Relaxed structures: Fm-3m TiN(100) on Fm-3m TbTe(100)

2 cells of TiN(100) on 1 of TbTe(100), with [010] along [011]; the film is strained by +2.7% and +2.7% in the plane and −0.8% along its normal. The learned potential PET-MAD placed the film on the substrate, for up to three pairs of terminations. DFT then relaxed up to 6 Å on each side of the interface, with the rest of the substrate held and the rest of the film rigid, and the same atoms of each slab alone.

The interface (12 N, 4 Tb, 4 Te and 12 Ti atoms), relaxed in r2SCAN+rVV10:
32
Lattice="4.3454 0 0 0 4.3454 0 0 0 38.4" pbc="T T F"
Te 0.015 4.304 7.561
Tb 2.187 2.132 8.189
Tb 0.017 4.301 10.67
Te 2.191 2.13 11.127
Tb 2.196 2.135 14.129
Te 0.023 4.308 14.156
Te 2.198 2.136 17.162
Tb 0.025 4.309 17.677
N 0.025 4.309 20.07
N 2.198 2.137 20.335
Ti 0.025 2.137 20.376
Ti 2.198 4.309 20.377
N 0.025 2.137 22.342
N 2.198 4.309 22.342
Ti 2.198 2.136 22.392
Ti 0.025 4.31 22.361
Ti 0.026 2.137 24.431
Ti 2.199 4.309 24.431
N 2.198 2.137 24.482
N 0.026 4.31 24.457
N 0.028 2.136 26.518
Ti 2.197 2.137 26.543
Ti 0.025 4.309 26.543
N 2.2 4.309 26.518
Ti 0.026 2.135 28.608
N 2.2 2.135 28.628
N 0.027 4.307 28.628
Ti 2.199 4.308 28.608
Ti 2.201 2.134 30.583
Ti 0.028 4.306 30.583
N 0.029 2.136 30.739
N 2.202 4.309 30.739

The strained slab of Fm-3m TiN(100) alone (12 N and 12 Ti atoms), relaxed in r2SCAN+rVV10:
24
Lattice="4.3454 0 0 0 4.3454 0 0 0 24" pbc="T T F"
N 2.19 2.139 6.755
N 0.017 4.312 6.755
Ti 0.017 2.139 6.901
Ti 2.189 4.312 6.901
N 0.017 2.139 8.853
Ti 2.19 2.139 8.904
Ti 0.017 4.312 8.904
N 2.19 4.312 8.853
Ti 0.017 2.139 10.948
Ti 2.19 4.312 10.948
N 2.19 2.139 10.984
N 0.017 4.312 10.984
N 0.019 2.139 13.034
N 2.192 4.311 13.034
Ti 2.188 2.139 13.058
Ti 0.016 4.312 13.058
Ti 0.017 2.138 15.124
N 2.191 2.137 15.144
N 0.018 4.31 15.144
Ti 2.19 4.31 15.124
Ti 2.192 2.136 17.099
Ti 0.019 4.309 17.099
N 0.02 2.139 17.256
N 2.193 4.312 17.256
